Relaxed structures: Cu2HfS3

Films of Cu2HfS3 with (100) faces were cut to different thicknesses. Each has the bulk's composition, and bare surfaces. Indices refer to the conventional cell of the ordered crystal (P21/m). The in-plane lattice was held at the bulk's, and all atoms relaxed.

Cu2HfS3 (P21/m), relaxed in HSE06:
{"group": "P2_1/m", "cell": {"a": 6.271, "b": 3.692, "c": 10.208, "beta": 94.57}, "sites": [["Cu", "2e", 0.0619, 0.75, 0.4132], ["Cu", "2e", 0.3593, 0.25, 0.7445], ["Hf", "2e", 0.0166, 0.25, 0.171], ["S", "2e", 0.1958, 0.75, 0.6311], ["S", "2e", 0.2107, 0.25, 0.9452], ["S", "2e", 0.2774, 0.75, 0.246]]}

Cu2HfS3 (P21/m), relaxed in r2SCAN+D3(BJ)-ATM:
{"group": "P2_1/m", "cell": {"a": 6.1, "b": 3.667, "c": 10.051, "beta": 94.07}, "sites": [["Cu", "2e", 0.0501, 0.75, 0.4131], ["Cu", "2e", 0.3582, 0.25, 0.7425], ["Hf", "2e", 0.0085, 0.25, 0.1708], ["S", "2e", 0.2121, 0.75, 0.6255], ["S", "2e", 0.2252, 0.25, 0.9479], ["S", "2e", 0.2747, 0.75, 0.2478]]}

The (100) surface of Cu2HfS3 (P21/m), 6.0 Å film, relaxed in HSE06:
12
Lattice="3.6925 0 0 0 10.2061 0 0 0 17.2684" pbc="T T F"
Cu 2.769 2.344 6.757
S 0.923 7.388 6.878
S 2.769 0.183 7.288
S 0.923 3.433 7.364
Cu 0.923 5.563 8.183
Hf 2.769 8.052 8.424
Hf 0.923 1.252 8.844
Cu 2.769 3.741 9.086
S 2.769 5.871 9.904
S 0.923 9.121 9.98
S 2.769 1.916 10.39
Cu 0.923 6.96 10.512

The (100) surface of Cu2HfS3 (P21/m), 6.0 Å film, relaxed in PBEsol:
12
Lattice="3.6358 0 0 0 9.9888 0 0 0 17.2684" pbc="T T F"
Cu 2.727 2.286 6.86
S 0.909 7.2 6.906
S 2.727 0.142 7.238
S 0.909 3.433 7.278
Cu 0.909 5.448 8.257
Hf 2.727 7.884 8.459
Hf 0.909 1.221 8.809
Cu 2.727 3.658 9.011
S 2.727 5.673 9.99
S 0.909 8.964 10.03
S 2.727 1.906 10.362
Cu 0.909 6.819 10.408

The (100) surface of Cu2HfS3 (P21/m), 6.0 Å film, relaxed in r2SCAN:
12
Lattice="3.6807 0 0 0 10.1169 0 0 0 17.2684" pbc="T T F"
Cu 2.761 2.326 6.846
S 0.92 7.285 6.892
S 2.761 0.171 7.264
S 0.92 3.438 7.31
Cu 0.92 5.498 8.216
Hf 2.761 7.985 8.428
Hf 0.92 1.237 8.84
Cu 2.761 3.724 9.053
S 2.761 5.785 9.958
S 0.92 9.051 10.005
S 2.761 1.938 10.377
Cu 0.92 6.896 10.422

The (100) surface of Cu2HfS3 (P21/m), 6.0 Å film, relaxed in r2SCAN+D3(BJ)-ATM:
12
Lattice="3.6667 0 0 0 10.0515 0 0 0 17.2684" pbc="T T F"
Cu 2.75 2.312 6.833
S 0.917 7.234 6.895
S 2.75 0.163 7.257
S 0.917 3.427 7.297
Cu 0.917 5.467 8.236
Hf 2.75 7.93 8.436
Hf 0.917 1.233 8.833
Cu 2.75 3.696 9.033
S 2.75 5.736 9.971
S 0.917 8.999 10.012
S 2.75 1.928 10.374
Cu 0.917 6.851 10.436

The (100) surface of Cu2HfS3 (P21/m), 12.1 Å film, relaxed in HSE06:
24
Lattice="3.6925 0 0 0 10.2061 0 0 0 23.3152" pbc="T T F"
Cu 2.769 2.376 6.667
S 0.923 7.352 6.773
S 2.769 0.193 7.139
S 0.923 3.452 7.289
Cu 0.923 5.585 8.183
Hf 2.769 7.968 8.335
Hf 0.923 1.19 8.648
Cu 2.769 3.768 9.013
S 2.769 5.916 9.789
S 0.923 9.101 9.812
S 2.769 1.894 10.25
Cu 0.923 7.005 10.794
Cu 2.769 1.847 12.521
S 0.923 6.958 13.065
S 0.923 2.936 13.526
S 2.769 9.957 13.504
Cu 0.923 5.084 14.302
Hf 2.769 7.662 14.667
Hf 0.923 0.884 14.98
Cu 2.769 3.267 15.132
S 2.769 5.4 16.027
S 0.923 8.66 16.177
S 2.769 1.5 16.543
Cu 0.923 6.477 16.648

The (100) surface of Cu2HfS3 (P21/m), 12.1 Å film, relaxed in PBEsol:
24
Lattice="3.6358 0 0 0 9.9888 0 0 0 23.3152" pbc="T T F"
Cu 2.727 2.287 6.86
S 0.909 7.164 6.921
S 2.727 0.124 7.197
S 0.909 3.438 7.291
Cu 0.909 5.458 8.353
Hf 2.727 7.778 8.5
Hf 0.909 1.145 8.716
Cu 2.727 3.641 9.01
S 2.727 5.687 9.939
S 0.909 8.925 9.979
S 2.727 1.863 10.319
Cu 0.909 6.827 10.768
Cu 2.727 1.837 12.548
S 0.909 6.801 12.996
S 2.727 9.727 13.336
S 0.909 2.977 13.376
Cu 0.909 5.022 14.305
Hf 2.727 7.519 14.6
Hf 0.909 0.886 14.815
Cu 2.727 3.206 14.963
S 2.727 5.226 16.024
S 0.909 8.54 16.118
S 2.727 1.5 16.395
Cu 0.909 6.377 16.455

The (100) surface of Cu2HfS3 (P21/m), 12.1 Å film, relaxed in r2SCAN:
24
Lattice="3.6807 0 0 0 10.1169 0 0 0 23.3152" pbc="T T F"
Cu 2.761 2.34 6.809
S 0.92 7.244 6.856
S 2.761 0.165 7.172
S 0.92 3.45 7.284
Cu 0.92 5.511 8.276
Hf 2.761 7.883 8.415
Hf 0.92 1.163 8.696
Cu 2.761 3.729 9.022
S 2.761 5.818 9.875
S 0.92 9.02 9.903
S 2.761 1.903 10.288
Cu 0.92 6.924 10.786
Cu 2.761 1.851 12.53
S 0.92 6.872 13.027
S 0.92 2.957 13.44
S 2.761 9.872 13.412
Cu 0.92 5.046 14.293
Hf 2.761 7.612 14.619
Hf 0.92 0.892 14.9
Cu 2.761 3.264 15.039
S 2.761 5.325 16.032
S 0.92 8.61 16.143
S 2.761 1.531 16.459
Cu 0.92 6.435 16.506

The (100) surface of Cu2HfS3 (P21/m), 12.1 Å film, relaxed in r2SCAN+D3(BJ)-ATM:
24
Lattice="3.6667 0 0 0 10.0515 0 0 0 23.3152" pbc="T T F"
Cu 2.75 2.331 6.816
S 0.917 7.203 6.887
S 2.75 0.159 7.18
S 0.917 3.447 7.289
Cu 0.917 5.486 8.318
Hf 2.75 7.842 8.449
Hf 0.917 1.164 8.703
Cu 2.75 3.708 9.025
S 2.75 5.773 9.912
S 0.917 8.979 9.938
S 2.75 1.895 10.292
Cu 0.917 6.884 10.793
Cu 2.75 1.834 12.522
S 0.917 6.823 13.023
S 0.917 2.945 13.404
S 2.75 9.791 13.377
Cu 0.917 5.01 14.29
Hf 2.75 7.554 14.613
Hf 0.917 0.876 14.867
Cu 2.75 3.233 14.997
S 2.75 5.272 16.026
S 0.917 8.559 16.136
S 2.75 1.515 16.428
Cu 0.917 6.387 16.499

The (100) surface of Cu2HfS3 (P21/m), 18.1 Å film, relaxed in HSE06:
36
Lattice="3.6925 0 0 0 10.2061 0 0 0 29.3621" pbc="T T F"
Cu 2.769 2.347 6.561
S 0.923 7.328 6.665
S 2.769 0.169 7.043
S 0.923 3.424 7.182
Cu 0.923 5.56 8.073
Hf 2.769 7.94 8.23
Hf 0.923 1.165 8.551
Cu 2.769 3.74 8.9
S 2.769 5.887 9.678
S 0.923 9.072 9.708
S 2.769 1.877 10.153
Cu 0.923 6.97 10.686
Cu 2.769 1.874 12.428
S 0.923 6.928 12.954
S 0.923 2.959 13.445
S 2.769 9.963 13.365
Cu 0.923 5.114 14.303
Hf 2.769 7.566 14.579
Hf 0.923 0.835 14.783
Cu 2.769 3.287 15.059
S 2.769 5.442 15.917
S 0.923 8.644 15.997
S 2.769 1.473 16.408
Cu 0.923 6.527 16.934
Cu 2.769 1.431 18.676
S 0.923 6.524 19.21
S 0.923 2.514 19.684
S 2.769 9.535 19.654
Cu 0.923 4.661 20.462
Hf 2.769 7.236 20.811
Hf 0.923 0.461 21.132
Cu 2.769 2.842 21.289
S 2.769 4.977 22.18
S 0.923 8.233 22.319
S 2.769 1.073 22.697
Cu 0.923 6.054 22.801

The (100) surface of Cu2HfS3 (P21/m), 18.1 Å film, relaxed in PBEsol:
36
Lattice="3.6358 0 0 0 9.9888 0 0 0 29.3621" pbc="T T F"
Cu 2.727 2.273 6.859
S 0.909 7.153 6.921
S 2.727 0.112 7.202
S 0.909 3.424 7.289
Cu 0.909 5.445 8.35
Hf 2.727 7.762 8.502
Hf 0.909 1.132 8.718
Cu 2.727 3.629 9.006
S 2.727 5.673 9.937
S 0.909 8.91 9.979
S 2.727 1.856 10.321
Cu 0.909 6.81 10.77
Cu 2.727 1.837 12.552
S 0.909 6.768 12.998
S 2.727 9.71 13.312
S 0.909 2.981 13.388
Cu 0.909 5.037 14.395
Hf 2.727 7.397 14.635
Hf 0.909 0.825 14.727
Cu 2.727 3.185 14.967
S 2.727 5.241 15.974
S 0.909 8.501 16.051
S 2.727 1.454 16.364
Cu 0.909 6.385 16.811
Cu 2.727 1.412 18.592
S 0.909 6.366 19.041
S 0.909 2.55 19.425
S 2.727 9.301 19.383
Cu 0.909 4.593 20.356
Hf 2.727 7.09 20.644
Hf 0.909 0.46 20.86
Cu 2.727 2.778 21.012
S 2.727 4.798 22.073
S 0.909 8.11 22.16
S 2.727 1.07 22.441
Cu 0.909 5.95 22.503

The (100) surface of Cu2HfS3 (P21/m), 18.1 Å film, relaxed in r2SCAN:
36
Lattice="3.6807 0 0 0 10.1169 0 0 0 29.3621" pbc="T T F"
Cu 2.761 2.323 6.764
S 0.92 7.232 6.812
S 2.761 0.151 7.134
S 0.92 3.434 7.236
Cu 0.92 5.496 8.227
Hf 2.761 7.865 8.373
Hf 0.92 1.149 8.656
Cu 2.761 3.714 8.97
S 2.761 5.8 9.827
S 0.92 9.003 9.861
S 2.761 1.896 10.247
Cu 0.92 6.903 10.742
Cu 2.761 1.863 12.493
S 0.92 6.837 12.983
S 2.761 9.863 13.332
S 0.92 2.971 13.411
Cu 0.92 5.065 14.351
Hf 2.761 7.495 14.605
Hf 0.92 0.832 14.757
Cu 2.761 3.262 15.011
S 2.761 5.357 15.951
S 0.92 8.581 16.03
S 2.761 1.491 16.379
Cu 0.92 6.465 16.869
Cu 2.761 1.425 18.62
S 0.92 6.432 19.115
S 0.92 2.528 19.535
S 2.761 9.442 19.501
Cu 0.92 4.614 20.392
Hf 2.761 7.179 20.707
Hf 0.92 0.463 20.989
Cu 2.761 2.832 21.135
S 2.761 4.894 22.126
S 0.92 8.177 22.228
S 2.761 1.096 22.55
Cu 0.92 6.004 22.598

The (100) surface of Cu2HfS3 (P21/m), 18.1 Å film, relaxed in r2SCAN+D3(BJ)-ATM:
36
Lattice="3.6667 0 0 0 10.0515 0 0 0 29.3621" pbc="T T F"
Cu 2.75 2.324 6.796
S 0.917 7.201 6.87
S 2.75 0.154 7.166
S 0.917 3.441 7.266
Cu 0.917 5.48 8.297
Hf 2.75 7.834 8.434
Hf 0.917 1.159 8.686
Cu 2.75 3.704 8.998
S 2.75 5.766 9.891
S 0.917 8.973 9.923
S 2.75 1.898 10.274
Cu 0.917 6.875 10.778
Cu 2.75 1.853 12.508
S 0.917 6.797 13.008
S 2.75 9.782 13.31
S 0.917 2.967 13.393
Cu 0.917 5.035 14.37
Hf 2.75 7.453 14.626
Hf 0.917 0.821 14.736
Cu 2.75 3.239 14.992
S 2.75 5.307 15.969
S 0.917 8.543 16.052
S 2.75 1.476 16.354
Cu 0.917 6.421 16.854
Cu 2.75 1.399 18.584
S 0.917 6.376 19.088
S 2.75 9.352 19.439
S 0.917 2.508 19.471
Cu 0.917 4.569 20.364
Hf 2.75 7.115 20.676
Hf 0.917 0.44 20.929
Cu 2.75 2.794 21.066
S 2.75 4.833 22.096
S 0.917 8.119 22.197
S 2.75 1.073 22.492
Cu 0.917 5.95 22.567
